Relaxed point defects in Ge2MgLi4Se7 (Cc)

Each is one defect in a periodic cell, named by the atoms that it adds and removes. Nearby atoms may have rearranged, and its site needn't be the most stable one. Unless it was free, the lattice is the bulk crystal's, which may come from another functional.

One interstitial Mg atom (Ge8Li16Mg5Se28, charge +1, atomic moments summing to 0.6 μB), relaxed in r2SCAN:
57
Lattice="-8.8528 3.571 -0.1212 0.7787 0 -10.6475 -8.8528 -10.7129 -0.1212" pbc="T T T"
Ge -8.014 -9.436 -10.716
Ge -13.166 -4.86 -10.472
Se -4.856 1.159 -10.414
Se -4.909 -6.011 -10.177
Ge -4.302 -1.06 -10.085
Se -9.901 -1.185 -9.849
Se -9.875 -8.379 -9.725
Li -9.446 1.306 -9.417
Li -9.432 -5.898 -9.294
Se -6.287 -2.132 -9.174
Se -15.143 -5.983 -9.12
Se -11.649 -4.94 -8.418
Li -5.823 -4.416 -8.362
Se -2.746 -1.426 -8.347
Li -5.838 2.197 -8.321
Mg -10.636 -2.635 -7.867
Mg -13.904 -3.552 -7.842
Mg -2.065 0.937 -7.658
Se -7.612 -5.961 -7.462
Se -7.914 1.155 -7.404
Li -7.509 -8.46 -6.883
Li -7.006 -1.076 -6.882
Se -12.831 -8.366 -6.729
Se -3.876 -4.928 -6.619
Li -12.104 -6.02 -6.119
Li -3.325 -2.337 -6.057
Se -8.839 -2.654 -6.024
Se -9.194 -9.84 -5.824
Ge -8.299 -4.876 -5.49
Ge -8.504 2.225 -5.458
Se -14.167 -4.617 -5.381
Se -5.275 -1.077 -5.11
Ge -4.711 1.137 -4.722
Ge -4.667 -6.009 -4.635
Se -10.134 -5.968 -4.522
Se -10.315 1.108 -4.443
Li -9.806 -1.344 -4.036
Se -6.658 2.33 -3.855
Li -9.761 -8.414 -3.792
Se -6.548 -4.768 -3.794
Li -15.014 -5.907 -3.235
Se -11.96 -2.236 -3.03
Li -6.124 -2.177 -3.03
Se -3.132 1.347 -2.98
Mg -11.053 -4.605 -2.511
Mg -2.362 -1.009 -2.361
Se -8.192 -1.14 -2.118
Se -8.051 -8.256 -1.931
Se -12.978 -6.082 -1.747
Li -7.381 1.183 -1.579
Li -7.361 -5.896 -1.418
Se -4.337 -2.327 -1.279
Li -12.507 -8.383 -0.842
Li -12.672 -1.174 -0.77
Se -9.299 2.639 -0.706
Se -9.311 -4.507 -0.609
Ge -8.833 -2.237 -0.203

One interstitial Ge atom (Ge9Li16Mg4Se28, charge +4), loosely relaxed in r2SCAN:
57
Lattice="-8.8528 3.571 -0.1212 0.7787 0 -10.6475 -8.8528 -10.7129 -0.1212" pbc="T T T"
Ge -7.987 -2.279 -10.687
Se -4.647 0.948 -10.335
Se -4.67 -6.248 -10.238
Ge -13.183 -5.021 -10.218
Ge -4.241 -1.298 -10.022
Se -9.784 -8.413 -9.727
Se -9.852 -1.112 -9.603
Li -9.339 1.46 -9.616
Se -15.14 -6.113 -9.374
Li -9.441 -5.933 -9.449
Se -6.165 -2.431 -9.098
Se -11.623 -5.296 -8.486
Mg -11.568 -2.792 -8.451
Li -5.711 2.156 -8.456
Li -5.742 -4.874 -8.413
Se -2.617 -1.545 -8.256
Mg -2.051 0.94 -7.696
Se -7.889 -5.63 -7.386
Se -7.894 1.017 -7.351
Li -7.24 -8.283 -7.219
Li -6.825 -1.302 -6.886
Ge -9.964 -0.34 -6.878
Se -12.852 -8.414 -6.738
Se -3.866 -4.666 -6.632
Se -9.057 -2.689 -6.566
Li -12.363 -5.927 -6.143
Se -8.993 -9.784 -6.006
Li -3.529 -2.168 -5.974
Se -14.336 -4.461 -5.43
Ge -8.343 2.368 -5.421
Ge -8.491 -4.849 -5.31
Se -5.395 -1.046 -4.901
Ge -4.739 -5.938 -4.761
Ge -4.706 1.164 -4.696
Se -10.173 1.012 -4.619
Se -10.366 -5.883 -4.457
Li -9.75 -8.381 -3.981
Li -9.614 -1.495 -3.917
Se -6.612 -4.628 -3.824
Se -6.573 2.47 -3.823
Li -15.073 -5.615 -3.259
Se -11.95 -2.179 -3.206
Se -11.927 -9.333 -3.146
Li -6.238 -2.115 -2.814
Mg -11.277 -4.56 -2.412
Mg -2.532 -0.999 -2.361
Se -8.178 -8.084 -2.039
Se -8.278 -0.974 -1.874
Se -13.218 -6.029 -1.543
Li -7.203 1.282 -1.495
Li -7.271 -5.83 -1.433
Se -4.306 -2.503 -1.251
Se -9.29 2.647 -0.965
Li -12.511 -1.304 -0.891
Li -12.416 -8.365 -0.849
Se -9.33 -4.46 -0.652
Ge -8.814 -9.426 -0.283

One interstitial Ge atom (Ge9Li16Mg4Se28, charge +2), loosely relaxed in r2SCAN:
57
Lattice="-8.8528 3.571 -0.1212 0.7787 0 -10.6475 -8.8528 -10.7129 -0.1212" pbc="T T T"
Se -4.86 -6.146 -10.352
Se -4.829 0.979 -10.376
Ge -13.205 -4.824 -10.219
Ge -4.308 -1.239 -10.05
Se -9.907 -8.437 -9.839
Se -9.883 -1.251 -9.699
Li -9.45 1.369 -9.706
Li -9.438 -5.954 -9.423
Se -15.139 -6.005 -9.35
Se -6.198 -2.455 -9.14
Se -11.636 -5.201 -8.487
Li -5.695 2.281 -8.45
Li -5.805 -4.986 -8.357
Se -2.677 -1.452 -8.252
Mg -11.021 -2.846 -7.86
Mg -1.972 1.004 -7.672
Se -7.879 -5.963 -7.424
Se -7.844 1.204 -7.45
Ge -10.077 -0.035 -7.146
Li -6.996 -8.27 -6.995
Li -7.005 -1.228 -6.957
Se -12.817 -8.392 -6.752
Se -3.963 -4.81 -6.619
Li -12.267 -5.946 -6.139
Se -9.053 -2.565 -6.088
Se -8.933 -9.682 -6.015
Li -3.644 -2.284 -5.997
Ge -8.472 -4.841 -5.509
Ge -8.389 2.416 -5.469
Se -14.181 -4.594 -5.233
Se -5.474 -1.018 -5.003
Ge -4.765 -5.971 -4.692
Ge -4.751 1.17 -4.743
Se -10.271 1.206 -4.616
Se -10.332 -5.841 -4.493
Li -9.845 -8.321 -4.03
Li -9.788 -1.342 -3.964
Se -6.666 -4.697 -3.867
Se -6.62 2.457 -3.844
Se -11.997 -9.321 -3.161
Li -15.077 -5.681 -3.158
Se -12.011 -2.112 -3.108
Li -6.204 -2.233 -2.919
Mg -11.293 -4.509 -2.481
Mg -2.467 -0.973 -2.396
Se -8.247 -8.161 -2.088
Se -8.237 -1.099 -1.996
Li -7.291 1.174 -1.592
Se -13.215 -5.962 -1.477
Li -7.367 -5.893 -1.539
Se -4.294 -2.444 -1.25
Li -12.577 -8.371 -0.878
Se -9.271 2.641 -0.938
Li -12.6 -1.291 -0.788
Se -9.374 -4.514 -0.698
Ge -8.838 -9.419 -0.258
Ge -8.787 -2.331 -0.131

One interstitial Ge atom (Ge9Li16Mg4Se28, charge +3, atomic moments summing to 0.7 μB), loosely relaxed in r2SCAN:
57
Lattice="-8.8528 3.571 -0.1212 0.7787 0 -10.6475 -8.8528 -10.7129 -0.1212" pbc="T T T"
Ge -7.994 -2.299 -10.737
Se -4.743 0.973 -10.366
Se -4.644 -6.222 -10.214
Ge -13.161 -4.983 -10.199
Ge -4.264 -1.253 -10.037
Se -9.835 -8.423 -9.78
Se -9.845 -1.13 -9.674
Li -9.352 1.444 -9.623
Li -9.382 -5.94 -9.399
Se -15.124 -6.077 -9.346
Se -6.176 -2.421 -9.125
Se -11.594 -5.291 -8.473
Li -5.808 -4.901 -8.387
Li -5.698 2.186 -8.429
Mg -11.476 -2.781 -8.338
Se -2.632 -1.496 -8.268
Mg -2.001 0.973 -7.676
Se -7.846 -5.886 -7.375
Se -7.849 1.092 -7.379
Li -7.074 -8.328 -7.054
Ge -10.041 -0.223 -6.991
Li -6.93 -1.291 -6.889
Se -12.818 -8.389 -6.737
Se -3.948 -4.696 -6.619
Se -9.108 -2.664 -6.447
Li -12.273 -5.929 -6.118
Se -8.963 -9.753 -5.997
Li -3.543 -2.197 -5.986
Ge -8.487 -4.85 -5.423
Ge -8.35 2.373 -5.437
Se -14.22 -4.537 -5.305
Se -5.405 -1.026 -4.947
Ge -4.758 -5.941 -4.726
Ge -4.717 1.181 -4.713
Se -10.193 1.083 -4.589
Se -10.332 -5.872 -4.449
Li -9.75 -8.354 -3.978
Li -9.67 -1.493 -4.044
Se -6.649 -4.655 -3.839
Se -6.589 2.461 -3.815
Se -11.936 -9.335 -3.158
Li -15.07 -5.655 -3.199
Se -11.955 -2.148 -3.181
Li -6.234 -2.164 -2.878
Mg -11.275 -4.538 -2.429
Mg -2.503 -1.006 -2.392
Se -8.174 -8.089 -2.025
Se -8.299 -1.039 -1.96
Li -7.258 1.209 -1.552
Se -13.207 -6.021 -1.514
Li -7.248 -5.836 -1.421
Se -4.324 -2.469 -1.259
Se -9.275 2.654 -0.966
Li -12.482 -8.391 -0.863
Li -12.511 -1.272 -0.871
Se -9.332 -4.489 -0.663
Ge -8.813 -9.422 -0.261

One interstitial Ge atom (Ge9Li16Mg4Se28, charge +1, atomic moments summing to 0.6 μB), loosely relaxed in r2SCAN:
57
Lattice="-8.8528 3.571 -0.1212 0.7787 0 -10.6475 -8.8528 -10.7129 -0.1212" pbc="T T T"
Se -4.943 1.084 -10.494
Se -4.855 -6.112 -10.339
Ge -13.205 -4.79 -10.201
Ge -4.355 -1.125 -10.098
Se -9.95 -8.459 -9.84
Se -9.906 -1.224 -9.722
Li -9.452 1.357 -9.626
Li -9.437 -5.979 -9.372
Se -15.151 -5.971 -9.339
Se -6.231 -2.403 -9.164
Se -11.636 -5.158 -8.468
Li -5.675 2.306 -8.481
Li -5.822 -4.937 -8.336
Se -2.736 -1.497 -8.328
Mg -11.023 -2.788 -7.863
Mg -1.98 0.906 -7.689
Se -7.857 -6.001 -7.411
Se -7.772 1.216 -7.443
Ge -10.016 -0.074 -7.063
Li -6.989 -8.273 -6.961
Li -7.008 -1.221 -6.962
Se -12.792 -8.418 -6.778
Se -3.959 -4.791 -6.58
Li -12.24 -5.975 -6.127
Se -9.064 -2.511 -6.116
Se -8.94 -9.69 -6.027
Li -3.54 -2.274 -6.012
Ge -8.469 -4.838 -5.492
Ge -8.369 2.412 -5.482
Se -14.15 -4.61 -5.223
Se -5.425 -1.039 -5.032
Ge -4.732 1.155 -4.759
Ge -4.728 -5.984 -4.656
Se -10.217 1.201 -4.552
Se -10.333 -5.915 -4.473
Li -9.826 -8.351 -4.025
Li -9.784 -1.351 -3.989
Se -6.596 2.46 -3.858
Se -6.613 -4.749 -3.813
Se -11.986 -9.323 -3.169
Li -15.064 -5.681 -3.154
Se -11.952 -2.162 -3.086
Li -6.225 -2.262 -2.968
Mg -11.251 -4.56 -2.481
Mg -2.488 -0.98 -2.392
Se -8.243 -8.174 -2.068
Se -8.263 -1.149 -2.021
Li -7.397 1.164 -1.677
Se -13.222 -5.939 -1.458
Li -7.363 -5.89 -1.527
Se -4.357 -2.39 -1.298
Li -12.619 -8.359 -0.895
Se -9.317 2.63 -0.9
Li -12.615 -1.225 -0.825
Se -9.377 -4.54 -0.659
Ge -8.864 -9.429 -0.243
Ge -8.822 -2.332 -0.122

Se in place of one Li atom (Ge8Li15Mg4Se29, charge +1), loosely relaxed in r2SCAN:
56
Lattice="-8.8528 3.571 -0.1212 0.7787 0 -10.6475 -8.8528 -10.7129 -0.1212" pbc="T T T"
Se -4.971 1.028 -10.419
Se -4.905 -6.041 -10.331
Ge -13.193 -4.658 -10.053
Ge -4.329 -1.17 -10.077
Se -9.965 -8.412 -9.793
Se -9.9 -1.288 -9.828
Li -9.415 1.206 -9.456
Se -15.101 -5.984 -9.321
Li -9.445 -5.918 -9.331
Se -6.229 -2.397 -9.175
Se -2.705 -1.471 -8.39
Se -11.625 -5.01 -8.337
Li -5.822 -4.861 -8.308
Li -5.804 2.138 -8.336
Mg -10.818 -2.608 -7.807
Mg -2.02 0.882 -7.678
Se -7.816 -6.032 -7.378
Se -7.87 1.079 -7.446
Li -7.144 -8.403 -6.97
Li -7.013 -1.205 -6.947
Se -12.798 -8.444 -6.767
Se -3.913 -4.766 -6.648
Li -12.19 -6.109 -6.073
Li -3.293 -2.326 -6.084
Se -8.966 -9.819 -6.044
Se -8.952 -2.612 -6.022
Ge -8.451 -4.837 -5.51
Ge -8.434 2.22 -5.523
Se -14.153 -4.559 -5.208
Se -5.276 -1.153 -5.141
Ge -4.763 1.068 -4.774
Ge -4.68 -5.836 -4.721
Se -10.291 1.202 -4.488
Se -10.262 -5.913 -4.44
Li -9.924 -8.468 -4.168
Li -9.816 -1.248 -4.043
Se -6.627 -4.713 -3.861
Se -6.618 2.327 -3.938
Se -12.031 -9.324 -3.153
Se -11.975 -2.133 -3.092
Li -6.17 -2.18 -3.044
Se -14.919 -4.961 -2.912
Mg -11.085 -4.46 -2.458
Mg -2.41 -0.978 -2.405
Se -8.233 -1.177 -2.084
Se -8.559 -8.062 -1.987
Li -7.376 1.148 -1.696
Li -7.265 -5.92 -1.613
Se -13.07 -5.863 -1.306
Se -4.343 -2.357 -1.318
Li -12.663 -8.504 -0.871
Li -12.609 -1.185 -0.82
Se -9.307 2.603 -0.782
Se -9.266 -4.58 -0.656
Ge -8.81 -2.323 -0.168
Ge -8.901 -9.481 -0.139

Se in place of one Li atom (Ge8Li15Mg4Se29, charge +3), relaxed in r2SCAN:
56
Lattice="-8.8528 3.571 -0.1212 0.7787 0 -10.6475 -8.8528 -10.7129 -0.1212" pbc="T T T"
Ge -8.131 -9.489 -10.547
Se -4.968 1.053 -10.371
Se -5.057 -6.137 -10.347
Ge -13.248 -4.914 -10.151
Ge -4.27 -1.124 -10.058
Se -9.929 -1.401 -9.948
Se -10.004 -8.419 -9.737
Li -9.4 1.231 -9.594
Li -9.54 -6.012 -9.162
Se -6.198 -2.388 -9.174
Se -15.127 -6.01 -9.136
Se -11.657 -4.868 -8.455
Se -2.655 -1.482 -8.386
Li -5.798 2.076 -8.251
Li -5.888 -4.774 -8.195
Mg -10.777 -2.52 -7.763
Mg -2.042 0.879 -7.586
Se -7.934 1.095 -7.451
Se -7.834 -6.024 -7.378
Li -6.952 -1.123 -6.905
Se -12.756 -8.306 -6.758
Li -6.992 -8.295 -6.777
Se -3.906 -4.748 -6.666
Li -12.144 -5.919 -6.12
Se -8.913 -9.768 -6.043
Se -8.901 -2.539 -6.031
Li -3.271 -2.322 -6.049
Ge -8.419 -4.768 -5.538
Ge -8.456 2.266 -5.528
Se -14.074 -4.608 -5.149
Se -5.19 -0.993 -5.126
Ge -4.663 -5.949 -4.781
Ge -4.697 1.235 -4.758
Se -10.178 -5.869 -4.417
Se -10.268 1.249 -4.432
Li -9.904 -8.358 -4.238
Li -9.838 -1.227 -4.061
Se -6.513 -4.558 -4.01
Se -6.638 2.387 -3.893
Li -15.011 -5.864 -3.206
Se -11.986 -9.153 -3.125
Se -11.987 -2.108 -3.12
Li -6.045 -2.066 -3.057
Mg -11.396 -4.526 -2.61
Mg -2.459 -0.842 -2.472
Se -8.182 -1.223 -2.13
Se -8.252 -8.249 -1.895
Li -7.305 1.11 -1.675
Se -7.506 -5.983 -1.494
Se -13.229 -5.98 -1.4
Se -4.283 -2.284 -1.307
Li -12.654 -1.115 -0.941
Se -9.23 2.761 -0.947
Li -12.673 -8.453 -0.824
Se -9.45 -4.613 -0.551
Ge -8.702 -2.252 -0.172

Se in place of one Li atom (Ge8Li15Mg4Se29, charge -1), loosely relaxed in r2SCAN:
56
Lattice="-8.8528 3.571 -0.1212 0.7787 0 -10.6475 -8.8528 -10.7129 -0.1212" pbc="T T T"
Ge -8.209 -9.468 -10.517
Se -4.932 -6.142 -10.454
Se -4.846 1.05 -10.427
Ge -13.137 -4.777 -10.236
Ge -4.327 -1.178 -10.075
Se -9.907 -1.275 -9.873
Se -10.049 -8.457 -9.453
Li -9.418 -5.945 -9.439
Li -9.423 1.187 -9.351
Se -15.065 -5.972 -9.232
Se -6.24 -2.397 -9.214
Se -11.561 -5.003 -8.462
Li -5.713 -4.929 -8.394
Li -5.825 2.163 -8.366
Se -2.765 -1.549 -8.333
Mg -10.797 -2.64 -7.851
Mg -2.154 0.78 -7.514
Se -7.773 -5.981 -7.44
Se -7.832 1.011 -7.378
Li -7.011 -8.317 -6.863
Li -6.949 -1.258 -6.907
Se -12.857 -8.416 -6.729
Se -3.85 -4.81 -6.669
Li -12.147 -6.009 -6.191
Se -8.927 -9.886 -6.149
Se -8.931 -2.597 -6.048
Li -3.311 -2.418 -5.993
Ge -8.392 -4.831 -5.533
Ge -8.379 2.222 -5.475
Se -14.068 -4.657 -5.213
Se -5.241 -1.107 -5.082
Ge -4.658 -6 -4.788
Ge -4.737 1.125 -4.689
Se -10.223 -5.914 -4.513
Se -10.257 1.227 -4.427
Li -9.526 -8.397 -4.183
Se -6.517 -4.632 -3.979
Li -9.797 -1.266 -4.035
Se -6.584 2.415 -3.856
Se -11.89 -9.26 -3.195
Se -7.226 -8.225 -3.14
Se -11.948 -2.195 -3.136
Li -6.138 -2.17 -3.02
Mg -11.237 -4.603 -2.476
Mg -2.352 -0.909 -2.344
Se -8.175 -1.084 -2.093
Li -7.209 -6.063 -1.862
Se -9.075 -7.904 -1.589
Li -7.367 1.256 -1.605
Se -13.141 -6 -1.411
Se -4.294 -2.346 -1.312
Li -12.639 -1.254 -0.884
Li -12.446 -8.378 -0.811
Se -9.228 -4.547 -0.782
Se -9.337 2.614 -0.636
Ge -8.821 -2.309 -0.241

Se in place of one Li atom (Ge8Li15Mg4Se29, charge -3), loosely relaxed in r2SCAN:
56
Lattice="-8.8528 3.571 -0.1212 0.7787 0 -10.6475 -8.8528 -10.7129 -0.1212" pbc="T T T"
Se -5.054 0.993 -10.523
Se -4.741 -6.08 -10.416
Ge -12.949 -4.752 -10.128
Ge -4.331 -1.157 -10.143
Ge -8.529 -9.725 -10.005
Se -9.801 -1.213 -9.909
Se -10.636 -8.21 -9.465
Li -9.365 1.273 -9.545
Li -9.332 -6.1 -9.416
Se -14.822 -5.887 -9.247
Se -6.197 -2.417 -9.22
Li -5.64 -4.945 -8.413
Se -11.266 -4.827 -8.415
Se -2.717 -1.478 -8.423
Li -5.697 2.363 -8.441
Mg -10.699 -2.487 -7.836
Mg -2.105 0.884 -7.538
Se -7.782 1.197 -7.488
Se -7.647 -6.055 -7.428
Li -6.964 -1.121 -7.026
Li -6.834 -8.426 -6.906
Se -12.861 -8.416 -6.689
Se -3.844 -4.804 -6.622
Li -12.128 -5.926 -6.314
Se -8.806 -2.606 -6.056
Li -3.381 -2.36 -6.137
Se -8.955 -9.746 -6.042
Ge -8.323 -4.883 -5.556
Ge -8.405 2.313 -5.547
Se -5.299 -1.1 -5.161
Se -14.021 -4.714 -5.124
Ge -13.478 -2.508 -4.88
Ge -4.798 1.139 -4.699
Se -10.196 -5.908 -4.561
Se -10.302 1.218 -4.625
Li -9.781 -1.244 -4.126
Li -9.605 -8.372 -3.918
Se -6.514 -4.765 -3.906
Se -6.673 2.387 -3.853
Se -12 -9.314 -3.153
Se -11.861 -2.201 -3.157
Li -6.103 -2.3 -3.137
Se -7.522 -8.397 -2.627
Mg -11.132 -4.62 -2.476
Mg -2.387 -0.99 -2.45
Se -8.135 -1.263 -2.206
Li -7.22 -6.165 -1.662
Li -7.552 1.11 -1.713
Se -13.069 -5.859 -1.448
Se -4.338 -2.385 -1.364
Se -9.321 -8.017 -1.152
Li -12.702 -8.294 -0.891
Li -12.532 -1.228 -0.907
Se -9.406 2.499 -0.909
Se -9.186 -4.606 -0.725
Ge -8.768 -2.356 -0.264

Se in place of one Li atom (Ge8Li15Mg4Se29, charge +2, atomic moments summing to 0.7 μB), relaxed in r2SCAN:
56
Lattice="-8.8528 3.571 -0.1212 0.7787 0 -10.6475 -8.8528 -10.7129 -0.1212" pbc="T T T"
Ge -8.102 -9.557 -10.654
Se -4.875 -6.162 -10.357
Se -4.968 1.079 -10.391
Ge -13.166 -4.91 -10.127
Ge -4.328 -1.117 -10.068
Se -9.952 -1.234 -9.865
Se -9.932 -8.414 -9.804
Li -9.438 1.286 -9.431
Se -15.104 -5.997 -9.2
Li -9.484 -5.974 -9.215
Se -6.246 -2.387 -9.202
Se -11.612 -4.942 -8.395
Se -2.734 -1.425 -8.356
Li -5.825 -4.829 -8.272
Li -5.762 2.148 -8.277
Mg -10.795 -2.55 -7.787
Mg -2.016 0.929 -7.639
Se -7.806 -6.018 -7.401
Se -7.867 1.143 -7.432
Li -6.964 -1.134 -6.94
Li -6.984 -8.299 -6.827
Se -12.747 -8.317 -6.734
Se -3.901 -4.753 -6.674
Li -12.168 -5.916 -6.092
Se -8.901 -2.553 -6.065
Se -8.913 -9.739 -6.047
Li -3.328 -2.324 -6.049
Ge -8.39 -4.776 -5.542
Ge -8.444 2.3 -5.52
Se -14.092 -4.587 -5.174
Se -5.254 -1.014 -5.104
Ge -4.699 -5.919 -4.782
Ge -4.699 1.198 -4.748
Se -10.275 1.261 -4.478
Se -10.2 -5.845 -4.45
Li -9.913 -8.324 -4.233
Li -9.826 -1.222 -4.101
Se -6.555 -4.607 -3.973
Se -6.625 2.4 -3.875
Li -14.898 -5.865 -3.21
Se -11.983 -2.081 -3.154
Se -11.966 -9.219 -3.126
Li -6.138 -2.137 -3.055
Mg -11.346 -4.479 -2.6
Mg -2.436 -0.908 -2.432
Se -8.233 -1.174 -2.124
Se -8.159 -8.384 -1.988
Li -7.344 1.131 -1.668
Se -13.16 -5.981 -1.392
Se -4.343 -2.282 -1.317
Se -7.606 -6.181 -1.228
Li -12.597 -1.094 -0.954
Li -12.647 -8.453 -0.84
Se -9.302 2.6 -0.819
Se -9.613 -4.46 -0.536
Ge -8.812 -2.211 -0.172

Se in place of one Li atom (Ge8Li15Mg4Se29, charge -2, atomic moments summing to 0.6 μB), loosely relaxed in r2SCAN:
56
Lattice="-8.8528 3.571 -0.1212 0.7787 0 -10.6475 -8.8528 -10.7129 -0.1212" pbc="T T T"
Se -4.96 1.014 -10.464
Se -4.816 -6.113 -10.416
Ge -8.371 -9.592 -10.318
Ge -13.01 -4.763 -10.141
Ge -4.34 -1.18 -10.104
Se -9.855 -1.255 -9.871
Se -10.329 -8.356 -9.473
Li -9.415 1.216 -9.456
Li -9.356 -6 -9.408
Se -14.904 -5.929 -9.235
Se -6.226 -2.417 -9.207
Se -11.365 -4.908 -8.407
Li -5.666 -4.946 -8.391
Se -2.745 -1.512 -8.38
Li -5.787 2.286 -8.408
Mg -10.733 -2.564 -7.81
Mg -2.163 0.834 -7.515
Se -7.82 1.103 -7.456
Se -7.702 -6.014 -7.421
Li -6.957 -1.181 -6.986
Li -6.901 -8.374 -6.898
Se -12.884 -8.401 -6.71
Se -3.836 -4.798 -6.642
Li -12.119 -5.957 -6.243
Se -8.94 -9.821 -6.126
Li -3.355 -2.388 -6.074
Se -8.843 -2.591 -6.043
Ge -8.345 -4.848 -5.532
Ge -8.422 2.255 -5.533
Se -14.016 -4.674 -5.19
Se -5.282 -1.111 -5.135
Ge -13.472 -2.468 -4.895
Ge -4.788 1.125 -4.705
Se -10.205 -5.89 -4.527
Se -10.294 1.2 -4.54
Li -9.592 -8.388 -4.077
Li -9.783 -1.261 -4.072
Se -6.493 -4.694 -3.937
Se -6.659 2.371 -3.875
Se -11.977 -9.302 -3.175
Se -11.904 -2.173 -3.131
Li -6.133 -2.236 -3.084
Se -7.388 -8.323 -2.889
Mg -11.175 -4.585 -2.469
Mg -2.398 -0.969 -2.425
Se -8.151 -1.155 -2.142
Li -7.205 -6.132 -1.745
Li -7.47 1.203 -1.648
Se -9.184 -7.945 -1.414
Se -13.056 -5.92 -1.394
Se -4.334 -2.371 -1.338
Li -12.583 -1.238 -0.879
Li -12.594 -8.346 -0.842
Se -9.431 2.509 -0.795
Se -9.192 -4.558 -0.748
Ge -8.788 -2.318 -0.248

Se in place of one Mg atom (Ge8Li16Mg3Se29, charge +2), loosely relaxed in r2SCAN:
56
Lattice="-8.8528 3.571 -0.1212 0.7787 0 -10.6475 -8.8528 -10.7129 -0.1212" pbc="T T T"
Se -4.865 -6.024 -10.35
Se -4.965 1.022 -10.416
Ge -13.241 -4.686 -10.203
Ge -4.289 -1.154 -10.066
Se -9.788 -1.266 -9.892
Se -9.919 -8.421 -9.828
Li -9.403 -5.968 -9.42
Li -9.424 1.369 -9.378
Se -15.074 -5.938 -9.268
Se -6.195 -2.444 -9.207
Se -11.554 -4.949 -8.391
Li -5.794 2.21 -8.363
Li -5.816 -4.91 -8.34
Se -2.743 -1.454 -8.313
Se -10.88 -2.56 -7.838
Mg -1.996 0.936 -7.683
Se -7.839 -6.049 -7.443
Se -7.876 1.203 -7.426
Li -6.958 -1.055 -7.099
Li -7.064 -8.376 -6.916
Se -12.801 -8.373 -6.783
Se -4.022 -4.743 -6.516
Se -9 -2.63 -6.161
Li -12.298 -5.976 -6.073
Se -8.991 -9.72 -6.001
Li -3.362 -2.209 -5.981
Ge -8.5 -4.984 -5.537
Ge -8.463 2.336 -5.503
Se -14.234 -4.645 -5.171
Se -5.408 -1.035 -5.126
Ge -4.758 1.178 -4.766
Ge -4.805 -6.031 -4.658
Se -10.335 -5.929 -4.473
Se -10.297 1.275 -4.464
Li -9.939 -1.19 -4.096
Li -9.817 -8.432 -3.983
Se -6.695 -4.646 -3.933
Se -6.645 2.405 -3.873
Se -12.033 -9.275 -3.142
Li -15.008 -5.851 -3.072
Se -12.029 -2.165 -3.111
Li -6.132 -2.099 -2.986
Mg -11.238 -4.527 -2.458
Mg -2.366 -0.907 -2.35
Se -8.163 -8.258 -2.06
Se -8.304 -1.167 -2.12
Li -7.407 1.159 -1.651
Li -7.33 -5.951 -1.602
Se -13.129 -5.929 -1.322
Se -4.288 -2.341 -1.298
Li -12.612 -1.182 -0.854
Li -12.651 -8.434 -0.834
Se -9.305 -4.621 -0.723
Se -9.293 2.624 -0.728
Ge -8.82 -9.426 -0.186
Ge -8.705 -2.428 -0.238

Se in place of one Mg atom (Ge8Li16Mg3Se29, charge +4), loosely relaxed in r2SCAN:
56
Lattice="-8.8528 3.571 -0.1212 0.7787 0 -10.6475 -8.8528 -10.7129 -0.1212" pbc="T T T"
Se -9.352 -0.774 -10.759
Se -4.992 1.015 -10.358
Se -4.625 -5.993 -10.229
Ge -13.261 -4.703 -10.131
Ge -4.236 -1.124 -10.048
Se -9.948 -8.399 -9.821
Li -9.266 1.646 -9.485
Li -9.481 -5.952 -9.354
Se -15.12 -5.886 -9.224
Se -6.115 -2.462 -9.109
Li -5.913 -5 -8.364
Se -2.665 -1.529 -8.358
Li -5.896 2.209 -8.332
Se -11.657 -4.946 -8.158
Se -11.073 -2.659 -7.775
Mg -1.996 0.907 -7.69
Se -7.886 -6.15 -7.421
Se -7.98 1.142 -7.429
Li -6.969 -1.027 -7.094
Li -7.119 -8.463 -6.842
Se -12.829 -8.43 -6.839
Se -3.985 -5.015 -6.54
Se -9.148 -2.714 -6.239
Se -9.057 -9.77 -5.962
Li -3.313 -2.148 -5.988
Li -12.336 -6.161 -5.887
Ge -8.557 -5.069 -5.539
Ge -8.51 2.298 -5.497
Se -5.417 -1.043 -5.16
Se -14.302 -4.811 -5.09
Ge -4.756 1.182 -4.79
Ge -4.84 -6.231 -4.596
Se -10.328 -5.993 -4.389
Se -10.323 1.238 -4.4
Li -10.053 -1.229 -4.266
Se -6.652 -4.677 -4.036
Li -9.732 -8.469 -3.895
Se -6.647 2.399 -3.925
Se -12.066 -9.213 -3.15
Li -5.941 -2.257 -3.132
Se -12.044 -2.246 -3.126
Li -15.024 -5.922 -2.912
Mg -11.23 -4.576 -2.404
Mg -2.384 -0.824 -2.372
Se -8.059 -8.082 -2.004
Se -8.537 -0.967 -1.952
Li -7.285 1.332 -1.669
Li -7.131 -5.849 -1.509
Se -4.311 -2.291 -1.313
Se -13.084 -5.945 -1.195
Li -12.578 -1.125 -0.985
Se -9.22 2.788 -0.857
Li -12.682 -8.478 -0.809
Se -9.243 -4.634 -0.673
Ge -8.806 -9.289 -0.193
Ge -8.54 -2.533 -0.12
